Relaxed structures from a DFT study of these cases, among others:
- the reaction Ga(CH3)2* + F* + CH4(g) → Ga(CH3)3* + HF(g) at the added Ga atom (originally bonded to 6 F) on GaF3(01-12) with one added GaF3 unit
- the reaction Ga(CH3)3* → Ga(CH3)3(g) at the added Ga atom (originally bonded to 6 F) on GaF3(01-12) with one added GaF3 unit
- the reaction Ga* + 3 F* → GaF3(g) at the added Ga atom (originally bonded to 6 F) on GaF3(01-12) with one added GaF3 unit
- the reaction Ga* + 3 F* + 3 CH4(g) → Ga(CH3)3(g) + 3 HF(g) at the added Ga atom (originally bonded to 6 F) on GaF3(01-12) with one added GaF3 unit
- the etch reaction GaF3(s) + 3 CH4(g) → Ga(CH3)3(g) + 3 HF(g) of bulk GaF3 (R-3c)
- gaseous Ga(CH3)3
- the reaction Ga(CH3)2* + F* + Al(CH3)3(g) → Ga(CH3)3* + AlF(CH3)2(g) at the added Ga atom (originally bonded to 6 F) on GaF3(01-12) with one added GaF3 unit
- the reaction Ga* + 3 F* + 3 Al(CH3)3(g) → Ga(CH3)3(g) + 3 AlF(CH3)2(g) at the added Ga atom (originally bonded to 6 F) on GaF3(01-12) with one added GaF3 unit

They can include metastable forms and reference structures, such as a clean host or a free molecule. Learned potentials proposed many of the starting structures, and made any amorphous part.

A slab (C3F144Ga49H9), relaxed in r2SCAN+rVV10 with the first 56 atoms held:
205
Lattice="14.2072 0 0 0.9766 14.1736 0 0 0 32.5" pbc="T T F"
F 6.819 0.623 6
F 13.922 0.623 6
F 3.511 4.167 6.001
F 10.614 4.166 6
F 7.306 7.71 6
F 14.411 7.71 6.001
F 3.999 11.253 6.001
F 11.103 11.253 6
F 2.131 0.551 7.268
F 9.235 0.551 7.268
F 4.355 1.89 7.332
F 11.459 1.89 7.331
F 5.927 4.095 7.269
F 13.031 4.095 7.268
F 1.047 5.433 7.332
F 8.151 5.433 7.331
F 2.62 7.638 7.269
F 9.723 7.638 7.268
F 4.843 8.977 7.332
F 11.947 8.977 7.331
F 6.415 11.182 7.269
F 13.519 11.181 7.269
F 1.536 12.52 7.332
F 8.639 12.52 7.331
Ga 0.254 0.226 7.605
Ga 7.357 0.226 7.605
Ga 4.05 3.77 7.606
Ga 11.153 3.77 7.605
Ga 0.742 7.313 7.606
Ga 7.846 7.313 7.605
Ga 4.538 10.857 7.606
Ga 11.642 10.857 7.605
Ga 3.792 0.278 8.02
Ga 10.896 0.278 8.02
Ga 0.484 3.821 8.02
Ga 7.588 3.821 8.02
Ga 4.28 7.365 8.02
Ga 11.384 7.365 8.02
Ga 0.973 10.908 8.02
Ga 8.076 10.908 8.02
F 7.137 2.047 8.249
F 14.241 2.047 8.249
F 2.252 3.317 8.225
F 9.355 3.317 8.225
F 3.829 5.591 8.25
F 10.933 5.591 8.249
F 6.048 6.86 8.226
F 13.151 6.86 8.225
F 7.626 9.134 8.249
F 14.729 9.134 8.25
F 2.74 10.403 8.226
F 9.844 10.403 8.225
F 4.318 12.678 8.249
F 11.421 12.678 8.249
F 6.536 13.947 8.225
F 13.639 13.947 8.225
F 4.569 3.448 9.467
F 11.675 3.44 9.46
F 1.271 6.977 9.457
F 8.363 6.988 9.464
F 5.073 10.53 9.455
F 12.12 10.581 9.531
F 1.761 14.075 9.461
F 8.853 14.084 9.469
F 3.416 0.885 9.709
F 10.521 0.858 9.716
F 7.207 4.421 9.709
F 14.316 4.421 9.71
F 3.906 7.969 9.709
F 11.008 7.952 9.711
F 7.73 11.519 9.712
F 14.803 11.535 9.694
F 12.876 0.876 10.845
F 1.528 9.317 10.83
F 2.963 11.523 10.812
F 5.763 0.898 10.858
F 1.012 2.241 10.876
F 8.109 2.249 10.877
F 2.458 4.428 10.861
F 9.557 4.433 10.855
F 4.804 5.791 10.878
F 11.913 5.772 10.857
F 6.255 7.974 10.86
F 13.364 7.954 10.851
F 8.602 9.331 10.868
F 5.3 12.883 10.867
F 10.078 11.535 10.978
F 12.406 12.858 10.968
Ga 0.466 0.462 11.209
Ga 7.569 0.47 11.222
Ga 4.262 4.014 11.217
Ga 11.363 4.007 11.21
Ga 0.96 7.554 11.2
Ga 8.065 7.557 11.215
Ga 4.758 11.103 11.198
Ga 1.222 11.095 11.43
Ga 11.876 11.083 11.374
Ga 4.026 0.48 11.476
Ga 11.127 0.469 11.485
Ga 0.713 4.015 11.478
Ga 7.817 4.021 11.479
Ga 11.619 7.54 11.478
Ga 4.514 7.567 11.476
Ga 8.316 11.109 11.483
F 2.218 0.059 11.827
F 9.311 0.071 11.848
F 3.731 2.307 11.846
F 10.828 2.306 11.821
F 6.006 3.604 11.833
F 13.114 3.596 11.828
F 0.434 5.845 11.839
F 7.518 5.847 11.834
F 2.706 7.146 11.829
F 9.803 7.122 11.826
F 4.222 9.397 11.836
F 13.665 10.621 11.81
F 6.495 10.686 11.809
F 0.946 12.919 11.845
F 7.997 12.943 11.837
F 11.312 9.342 11.856
F 0.099 1.101 12.982
F 7.177 1.123 12.985
F 10.987 4.639 12.981
F 3.887 4.652 12.99
F 0.593 8.204 12.968
F 7.682 8.183 12.986
F 4.376 11.747 12.968
F 4.55 0.14 13.242
F 11.706 0.218 13.224
F 1.254 3.669 13.236
F 8.344 3.684 13.241
F 12.153 7.128 13.22
F 5.042 7.228 13.239
F 1.85 10.727 13.155
F 8.801 10.747 13.228
F 11.668 11.589 13.184
F 2.466 1.046 14.443
F 9.554 1.122 14.449
F 13.381 4.587 14.439
F 1.564 5.983 14.449
F 2.96 8.125 14.45
F 12.468 9.413 14.374
F 6.757 11.686 14.395
F 14.004 11.71 14.414
F 4.835 2.448 14.513
F 11.974 2.465 14.492
F 6.256 4.578 14.464
F 8.623 5.988 14.48
F 10.055 8.087 14.485
F 5.345 9.532 14.486
F 2.087 13.087 14.54
F 9.105 13.104 14.483
Ga 1.163 7.778 14.645
Ga 4.98 11.336 14.641
Ga 0.665 0.723 14.669
Ga 7.766 0.721 14.669
Ga 4.457 4.251 14.678
Ga 11.571 4.254 14.668
Ga 8.249 7.792 14.679
Ga 1.505 11.302 14.949
Ga 4.264 0.678 15.098
Ga 11.354 0.701 15.074
Ga 0.963 4.237 15.083
Ga 8.065 4.228 15.098
Ga 4.762 7.769 15.095
Ga 11.884 7.767 15.057
Ga 12.164 11.223 15.061
Ga 8.549 11.317 15.081
F 10.305 10.812 15.311
F 3.323 10.87 15.338
F 11.788 13.12 15.292
F 13.256 0.243 15.394
F 6.114 0.276 15.384
F 0.512 2.389 15.446
F 7.587 2.389 15.448
F 2.817 3.801 15.382
F 9.923 3.806 15.372
F 4.294 5.926 15.442
F 11.433 5.913 15.443
F 6.598 7.322 15.382
F 13.77 7.329 15.401
F 1.03 9.487 15.403
F 8.038 9.451 15.432
F 4.796 12.989 15.435
F 3.849 1.18 16.716
F 11.099 1.267 16.711
F 0.623 4.81 16.695
F 7.71 4.788 16.71
F 4.361 8.341 16.699
F 11.577 8.256 16.711
F 1.335 11.798 16.726
F 8.099 11.865 16.679
H 13.432 10.16 16.926
C 12.717 10.985 16.942
H 13.107 11.969 17.207
H 11.871 10.717 17.57
H 2.157 9.175 17.992
H 14.688 8.583 18.116
Ga 14.81 11.099 18.425
C 1.215 9.272 18.536
H 14.11 13.504 18.743
C 14.538 12.741 19.394
H 1.387 8.992 19.575
H 1.295 13.097 19.762
H 13.876 12.59 20.246

A slab (C3F144Ga49H9), relaxed in r2SCAN+rVV10 with the first 56 atoms held:
205
Lattice="14.2072 0 0 0.9766 14.1736 0 0 0 32.5" pbc="T T F"
F 6.819 0.623 6
F 13.922 0.623 6
F 3.511 4.167 6.001
F 10.614 4.166 6
F 7.306 7.71 6
F 14.411 7.71 6.001
F 3.999 11.253 6.001
F 11.103 11.253 6
F 2.131 0.551 7.268
F 9.235 0.551 7.268
F 4.355 1.89 7.332
F 11.459 1.89 7.331
F 5.927 4.095 7.269
F 13.031 4.095 7.268
F 1.047 5.433 7.332
F 8.151 5.433 7.331
F 2.62 7.638 7.269
F 9.723 7.638 7.268
F 4.843 8.977 7.332
F 11.947 8.977 7.331
F 6.415 11.182 7.269
F 13.519 11.181 7.269
F 1.536 12.52 7.332
F 8.639 12.52 7.331
Ga 0.254 0.226 7.605
Ga 7.357 0.226 7.605
Ga 4.05 3.77 7.606
Ga 11.153 3.77 7.605
Ga 0.742 7.313 7.606
Ga 7.846 7.313 7.605
Ga 4.538 10.857 7.606
Ga 11.642 10.857 7.605
Ga 3.792 0.278 8.02
Ga 10.896 0.278 8.02
Ga 0.484 3.821 8.02
Ga 7.588 3.821 8.02
Ga 4.28 7.365 8.02
Ga 11.384 7.365 8.02
Ga 0.973 10.908 8.02
Ga 8.076 10.908 8.02
F 7.137 2.047 8.249
F 14.241 2.047 8.249
F 2.252 3.317 8.225
F 9.355 3.317 8.225
F 3.829 5.591 8.25
F 10.933 5.591 8.249
F 6.048 6.86 8.226
F 13.151 6.86 8.225
F 7.626 9.134 8.249
F 14.729 9.134 8.25
F 2.74 10.403 8.226
F 9.844 10.403 8.225
F 4.318 12.678 8.249
F 11.421 12.678 8.249
F 6.536 13.947 8.225
F 13.639 13.947 8.225
F 4.569 3.448 9.467
F 11.674 3.44 9.46
F 1.271 6.977 9.457
F 8.363 6.988 9.464
F 5.074 10.53 9.454
F 12.12 10.581 9.531
F 1.761 14.075 9.461
F 8.853 14.084 9.469
F 3.417 0.885 9.709
F 10.521 0.858 9.716
F 7.207 4.421 9.709
F 14.316 4.421 9.71
F 3.906 7.969 9.709
F 11.007 7.952 9.71
F 7.731 11.519 9.712
F 14.803 11.536 9.694
F 12.876 0.877 10.845
F 13.363 7.955 10.85
F 1.528 9.318 10.828
F 2.963 11.523 10.811
F 5.763 0.898 10.858
F 1.012 2.242 10.876
F 8.109 2.249 10.877
F 2.458 4.429 10.861
F 9.557 4.432 10.855
F 4.804 5.791 10.878
F 11.913 5.772 10.856
F 6.255 7.974 10.859
F 8.602 9.331 10.868
F 5.3 12.883 10.867
F 10.078 11.535 10.978
F 12.406 12.858 10.968
Ga 0.466 0.462 11.209
Ga 7.569 0.47 11.223
Ga 4.262 4.014 11.217
Ga 11.363 4.006 11.21
Ga 0.959 7.555 11.199
Ga 8.065 7.558 11.215
Ga 4.758 11.103 11.198
Ga 1.222 11.095 11.429
Ga 11.876 11.083 11.375
Ga 4.026 0.48 11.477
Ga 11.127 0.469 11.485
Ga 0.713 4.015 11.478
Ga 7.817 4.021 11.479
Ga 11.618 7.54 11.477
Ga 4.514 7.567 11.476
Ga 8.316 11.109 11.483
F 2.218 0.059 11.827
F 9.311 0.07 11.848
F 3.731 2.307 11.846
F 10.828 2.306 11.821
F 6.006 3.604 11.834
F 13.114 3.596 11.829
F 0.434 5.846 11.838
F 7.518 5.847 11.834
F 2.705 7.146 11.828
F 9.802 7.122 11.826
F 4.222 9.397 11.835
F 13.665 10.621 11.81
F 6.495 10.686 11.808
F 0.946 12.919 11.846
F 7.997 12.943 11.837
F 11.312 9.342 11.855
F 0.099 1.101 12.982
F 7.177 1.123 12.986
F 10.987 4.638 12.981
F 3.888 4.652 12.99
F 0.593 8.205 12.967
F 7.681 8.183 12.986
F 4.376 11.748 12.967
F 4.55 0.14 13.242
F 11.705 0.217 13.224
F 1.253 3.669 13.236
F 8.343 3.684 13.242
F 12.153 7.128 13.219
F 5.042 7.228 13.239
F 1.851 10.728 13.154
F 8.801 10.746 13.228
F 11.668 11.588 13.185
F 2.465 1.047 14.442
F 9.553 1.121 14.449
F 13.381 4.585 14.444
F 1.564 5.982 14.444
F 2.96 8.124 14.45
F 12.468 9.412 14.373
F 6.758 11.686 14.394
F 14.004 11.71 14.415
F 4.835 2.449 14.515
F 11.973 2.464 14.491
F 6.256 4.579 14.468
F 8.623 5.988 14.482
F 10.055 8.088 14.484
F 5.346 9.533 14.484
F 2.087 13.088 14.543
F 9.104 13.104 14.484
Ga 1.162 7.778 14.643
Ga 4.981 11.337 14.64
Ga 0.665 0.725 14.671
Ga 7.765 0.72 14.67
Ga 4.457 4.252 14.679
Ga 11.57 4.253 14.668
Ga 8.249 7.791 14.679
Ga 1.505 11.302 14.948
Ga 4.263 0.679 15.099
Ga 11.353 0.7 15.075
Ga 0.963 4.239 15.084
Ga 8.066 4.228 15.1
Ga 4.761 7.77 15.094
Ga 11.883 7.767 15.056
Ga 12.165 11.222 15.063
Ga 8.549 11.316 15.081
F 10.305 10.812 15.312
F 3.324 10.87 15.337
F 11.79 13.119 15.294
F 13.256 0.245 15.395
F 6.113 0.276 15.384
F 0.512 2.392 15.449
F 7.586 2.389 15.449
F 2.817 3.801 15.383
F 9.923 3.805 15.373
F 4.292 5.928 15.444
F 11.431 5.913 15.441
F 6.597 7.322 15.382
F 13.769 7.327 15.398
F 1.03 9.486 15.4
F 8.038 9.45 15.432
F 4.796 12.988 15.435
F 3.844 1.178 16.717
F 11.099 1.268 16.711
F 0.63 4.82 16.695
F 7.714 4.788 16.713
F 4.361 8.345 16.697
F 11.579 8.255 16.711
F 1.336 11.793 16.727
F 8.098 11.864 16.679
H 13.431 10.153 16.926
C 12.716 10.979 16.944
H 13.107 11.96 17.217
H 11.87 10.707 17.569
H 2.164 9.148 17.949
H 14.699 8.558 18.108
Ga 14.827 11.072 18.423
C 1.235 9.245 18.514
H 14.128 13.472 18.758
C 14.555 12.706 19.405
H 1.429 8.966 19.55
H 1.312 13.06 19.775
H 13.892 12.551 20.256

A slab (C3F144Ga49H9), relaxed in r2SCAN+rVV10 with the first 56 atoms held:
205
Lattice="14.2072 0 0 0.9766 14.1736 0 0 0 32.5" pbc="T T F"
F 6.819 0.623 6
F 13.922 0.623 6
F 3.511 4.167 6.001
F 10.614 4.166 6
F 7.306 7.71 6
F 14.411 7.71 6.001
F 3.999 11.253 6.001
F 11.103 11.253 6
F 2.131 0.551 7.268
F 9.235 0.551 7.268
F 4.355 1.89 7.332
F 11.459 1.89 7.331
F 5.927 4.095 7.269
F 13.031 4.095 7.268
F 1.047 5.433 7.332
F 8.151 5.433 7.331
F 2.62 7.638 7.269
F 9.723 7.638 7.268
F 4.843 8.977 7.332
F 11.947 8.977 7.331
F 6.415 11.182 7.269
F 13.519 11.181 7.269
F 1.536 12.52 7.332
F 8.639 12.52 7.331
Ga 0.254 0.226 7.605
Ga 7.357 0.226 7.605
Ga 4.05 3.77 7.606
Ga 11.153 3.77 7.605
Ga 0.742 7.313 7.606
Ga 7.846 7.313 7.605
Ga 4.538 10.857 7.606
Ga 11.642 10.857 7.605
Ga 3.792 0.278 8.02
Ga 10.896 0.278 8.02
Ga 0.484 3.821 8.02
Ga 7.588 3.821 8.02
Ga 4.28 7.365 8.02
Ga 11.384 7.365 8.02
Ga 0.973 10.908 8.02
Ga 8.076 10.908 8.02
F 7.137 2.047 8.249
F 14.241 2.047 8.249
F 2.252 3.317 8.225
F 9.355 3.317 8.225
F 3.829 5.591 8.25
F 10.933 5.591 8.249
F 6.048 6.86 8.226
F 13.151 6.86 8.225
F 7.626 9.134 8.249
F 14.729 9.134 8.25
F 2.74 10.403 8.226
F 9.844 10.403 8.225
F 4.318 12.678 8.249
F 11.421 12.678 8.249
F 6.536 13.947 8.225
F 13.639 13.947 8.225
F 4.569 3.448 9.467
F 11.675 3.44 9.46
F 1.272 6.977 9.457
F 8.363 6.988 9.464
F 5.073 10.53 9.455
F 12.121 10.581 9.531
F 1.76 14.075 9.462
F 8.853 14.084 9.468
F 3.414 0.886 9.708
F 10.521 0.859 9.716
F 7.207 4.421 9.709
F 14.317 4.421 9.711
F 3.906 7.969 9.709
F 11.007 7.953 9.71
F 7.731 11.519 9.712
F 14.805 11.534 9.696
F 12.877 0.877 10.846
F 13.364 7.954 10.849
F 1.529 9.318 10.832
F 2.963 11.523 10.814
F 5.763 0.898 10.855
F 1.011 2.241 10.878
F 8.109 2.249 10.876
F 2.458 4.429 10.861
F 9.557 4.433 10.855
F 4.804 5.791 10.877
F 11.913 5.772 10.855
F 6.255 7.975 10.859
F 8.602 9.331 10.869
F 5.299 12.883 10.866
F 10.078 11.535 10.98
F 12.406 12.858 10.967
Ga 0.466 0.461 11.21
Ga 7.568 0.471 11.221
Ga 4.262 4.015 11.216
Ga 11.363 4.007 11.209
Ga 0.959 7.554 11.199
Ga 8.065 7.558 11.215
Ga 4.758 11.103 11.199
Ga 1.222 11.095 11.433
Ga 11.876 11.083 11.374
Ga 4.025 0.48 11.474
Ga 11.126 0.469 11.484
Ga 0.713 4.015 11.479
Ga 7.817 4.022 11.479
Ga 11.619 7.541 11.477
Ga 4.514 7.568 11.476
Ga 8.316 11.11 11.484
F 2.217 0.059 11.827
F 9.311 0.069 11.844
F 3.73 2.307 11.843
F 10.828 2.306 11.82
F 6.006 3.605 11.834
F 13.114 3.597 11.83
F 0.434 5.845 11.839
F 7.518 5.848 11.835
F 2.706 7.146 11.828
F 9.803 7.123 11.826
F 4.222 9.397 11.836
F 13.665 10.621 11.812
F 6.494 10.687 11.809
F 0.946 12.919 11.848
F 7.996 12.944 11.837
F 11.312 9.343 11.856
F 0.1 1.099 12.985
F 7.175 1.123 12.983
F 10.987 4.64 12.98
F 3.888 4.655 12.989
F 0.592 8.203 12.966
F 7.682 8.183 12.986
F 4.376 11.748 12.969
F 4.549 0.138 13.238
F 11.707 0.215 13.222
F 1.252 3.667 13.237
F 8.343 3.685 13.242
F 12.154 7.129 13.218
F 5.042 7.229 13.239
F 1.849 10.734 13.161
F 8.799 10.748 13.229
F 11.669 11.589 13.185
F 2.463 1.044 14.445
F 9.554 1.123 14.431
F 13.382 4.586 14.447
F 1.566 5.98 14.446
F 2.959 8.124 14.449
F 12.468 9.413 14.374
F 6.756 11.687 14.399
F 14.004 11.714 14.422
F 4.836 2.449 14.492
F 11.975 2.465 14.485
F 6.257 4.577 14.47
F 8.623 5.989 14.484
F 10.055 8.088 14.485
F 5.343 9.535 14.489
F 9.107 13.104 14.487
Ga 1.163 7.775 14.642
Ga 4.979 11.34 14.644
F 2.084 13.087 14.565
Ga 0.661 0.725 14.675
Ga 7.768 0.721 14.666
Ga 4.458 4.25 14.676
Ga 11.571 4.253 14.667
Ga 8.249 7.792 14.68
Ga 1.503 11.3 14.96
Ga 4.267 0.683 15.091
Ga 11.349 0.702 15.068
Ga 0.966 4.236 15.085
Ga 8.067 4.227 15.101
Ga 4.761 7.77 15.094
Ga 11.884 7.767 15.055
Ga 12.163 11.225 15.062
Ga 8.548 11.317 15.083
F 10.304 10.811 15.311
F 3.324 10.873 15.344
F 11.787 13.122 15.293
F 13.25 0.248 15.398
F 6.115 0.275 15.377
F 7.591 2.387 15.448
F 2.82 3.797 15.381
F 9.924 3.805 15.371
F 4.293 5.926 15.441
F 11.431 5.914 15.438
F 6.597 7.323 15.382
F 13.77 7.324 15.398
F 8.038 9.45 15.433
F 1.025 9.483 15.396
F 4.797 12.995 15.437
F 0.513 2.39 15.454
F 3.868 1.207 16.706
F 11.08 1.278 16.699
F 0.633 4.816 16.696
F 7.715 4.785 16.714
F 4.358 8.341 16.698
F 11.582 8.253 16.712
F 1.329 11.761 16.747
F 8.098 11.861 16.683
H 13.407 10.137 16.921
C 12.711 10.98 16.944
H 13.126 11.953 17.213
H 11.862 10.727 17.573
H 2.163 9.067 17.92
H 14.691 8.473 18.025
Ga 14.811 10.979 18.417
C 1.219 9.15 18.463
H 14.29 13.409 18.834
H 1.389 8.846 19.496
C 14.51 12.558 19.478
H 1.195 12.777 20.067
H 13.674 12.407 20.161

A slab (C3F144Ga49H9), relaxed in r2SCAN+rVV10 with the first 56 atoms held:
205
Lattice="14.2072 0 0 0.9766 14.1736 0 0 0 32.5" pbc="T T F"
F 6.819 0.623 6
F 13.922 0.623 6
F 3.511 4.167 6.001
F 10.614 4.166 6
F 7.306 7.71 6
F 14.411 7.71 6.001
F 3.999 11.253 6.001
F 11.103 11.253 6
F 2.131 0.551 7.268
F 9.235 0.551 7.268
F 4.355 1.89 7.332
F 11.459 1.89 7.331
F 5.927 4.095 7.269
F 13.031 4.095 7.268
F 1.047 5.433 7.332
F 8.151 5.433 7.331
F 2.62 7.638 7.269
F 9.723 7.638 7.268
F 4.843 8.977 7.332
F 11.947 8.977 7.331
F 6.415 11.182 7.269
F 13.519 11.181 7.269
F 1.536 12.52 7.332
F 8.639 12.52 7.331
Ga 0.254 0.226 7.605
Ga 7.357 0.226 7.605
Ga 4.05 3.77 7.606
Ga 11.153 3.77 7.605
Ga 0.742 7.313 7.606
Ga 7.846 7.313 7.605
Ga 4.538 10.857 7.606
Ga 11.642 10.857 7.605
Ga 3.792 0.278 8.02
Ga 10.896 0.278 8.02
Ga 0.484 3.821 8.02
Ga 7.588 3.821 8.02
Ga 4.28 7.365 8.02
Ga 11.384 7.365 8.02
Ga 0.973 10.908 8.02
Ga 8.076 10.908 8.02
F 7.137 2.047 8.249
F 14.241 2.047 8.249
F 2.252 3.317 8.225
F 9.355 3.317 8.225
F 3.829 5.591 8.25
F 10.933 5.591 8.249
F 6.048 6.86 8.226
F 13.151 6.86 8.225
F 7.626 9.134 8.249
F 14.729 9.134 8.25
F 2.74 10.403 8.226
F 9.844 10.403 8.225
F 4.318 12.678 8.249
F 11.421 12.678 8.249
F 6.536 13.947 8.225
F 13.639 13.947 8.225
F 4.569 3.449 9.467
F 11.675 3.44 9.46
F 1.272 6.977 9.457
F 8.363 6.988 9.464
F 5.073 10.53 9.455
F 12.121 10.581 9.531
F 1.76 14.075 9.462
F 8.853 14.084 9.468
F 3.415 0.886 9.708
F 10.521 0.858 9.716
F 7.207 4.422 9.709
F 14.316 4.421 9.71
F 3.906 7.97 9.709
F 11.007 7.953 9.71
F 7.73 11.519 9.712
F 14.805 11.534 9.696
F 12.877 0.877 10.846
F 13.364 7.955 10.85
F 1.529 9.318 10.831
F 2.963 11.523 10.814
F 5.763 0.898 10.856
F 1.012 2.241 10.877
F 8.11 2.249 10.876
F 2.458 4.429 10.861
F 9.558 4.433 10.855
F 4.804 5.791 10.877
F 11.913 5.772 10.856
F 6.255 7.975 10.86
F 8.602 9.332 10.868
F 5.3 12.883 10.866
F 10.078 11.535 10.977
F 12.406 12.858 10.968
Ga 0.466 0.461 11.21
Ga 7.569 0.471 11.221
Ga 4.263 4.015 11.217
Ga 11.363 4.007 11.209
Ga 0.96 7.555 11.199
Ga 8.065 7.558 11.215
Ga 4.758 11.103 11.199
Ga 1.222 11.095 11.433
Ga 11.876 11.083 11.373
Ga 4.026 0.48 11.475
Ga 11.127 0.469 11.485
Ga 0.714 4.015 11.478
Ga 7.818 4.022 11.478
Ga 11.619 7.541 11.477
Ga 4.514 7.568 11.476
Ga 8.316 11.11 11.483
F 2.218 0.059 11.827
F 9.311 0.07 11.846
F 3.73 2.307 11.844
F 10.828 2.306 11.82
F 6.006 3.605 11.833
F 13.114 3.596 11.829
F 0.434 5.845 11.839
F 7.519 5.848 11.834
F 2.706 7.146 11.828
F 9.803 7.123 11.826
F 4.222 9.397 11.836
F 13.665 10.622 11.812
F 6.494 10.687 11.809
F 0.946 12.919 11.847
F 7.997 12.944 11.836
F 11.312 9.343 11.855
F 0.1 1.098 12.985
F 7.177 1.123 12.984
F 10.988 4.639 12.98
F 3.889 4.655 12.989
F 0.593 8.204 12.967
F 7.683 8.184 12.986
F 4.375 11.748 12.969
F 4.552 0.138 13.238
F 11.706 0.216 13.223
F 1.254 3.668 13.235
F 8.345 3.684 13.24
F 12.152 7.128 13.219
F 5.043 7.229 13.239
F 1.848 10.733 13.161
F 8.8 10.748 13.228
F 11.668 11.59 13.184
F 2.465 1.043 14.443
F 9.555 1.123 14.441
F 13.383 4.586 14.446
F 1.568 5.981 14.441
F 2.961 8.125 14.449
F 12.467 9.413 14.373
F 6.756 11.688 14.394
F 14.003 11.712 14.422
F 4.838 2.45 14.497
F 11.976 2.465 14.487
F 6.258 4.58 14.464
F 8.624 5.989 14.478
F 10.056 8.088 14.49
F 5.344 9.535 14.487
F 9.106 13.104 14.483
Ga 1.164 7.775 14.642
Ga 4.979 11.339 14.643
F 2.084 13.086 14.564
Ga 0.664 0.725 14.674
Ga 7.768 0.721 14.667
Ga 4.46 4.252 14.677
Ga 11.572 4.253 14.668
Ga 8.249 7.792 14.68
Ga 1.503 11.299 14.96
Ga 4.268 0.682 15.092
Ga 11.353 0.702 15.073
Ga 0.967 4.238 15.083
Ga 8.068 4.229 15.098
Ga 4.762 7.77 15.094
Ga 11.885 7.766 15.057
Ga 12.161 11.224 15.059
Ga 8.546 11.318 15.08
F 10.302 10.812 15.31
F 3.324 10.872 15.343
F 11.789 13.121 15.294
F 13.253 0.248 15.398
F 6.116 0.276 15.38
F 0.514 2.391 15.449
F 7.589 2.389 15.447
F 2.82 3.799 15.38
F 9.924 3.805 15.371
F 4.294 5.927 15.441
F 11.433 5.912 15.442
F 6.598 7.323 15.383
F 13.77 7.322 15.395
F 1.026 9.482 15.399
F 8.037 9.452 15.431
F 4.797 12.994 15.436
F 3.866 1.203 16.706
F 11.09 1.277 16.705
F 0.636 4.819 16.694
F 7.714 4.79 16.709
F 4.359 8.342 16.697
F 11.588 8.253 16.714
F 1.329 11.766 16.745
F 8.097 11.866 16.679
H 13.415 10.145 16.914
C 12.709 10.979 16.941
H 13.111 11.958 17.209
H 11.863 10.715 17.568
H 2.141 9.092 17.927
H 14.674 8.499 18.066
Ga 14.791 11.006 18.42
C 1.207 9.181 18.486
H 14.291 13.446 18.789
H 1.393 8.889 19.519
C 14.472 12.601 19.453
H 13.606 12.472 20.102
H 1.135 12.818 20.074
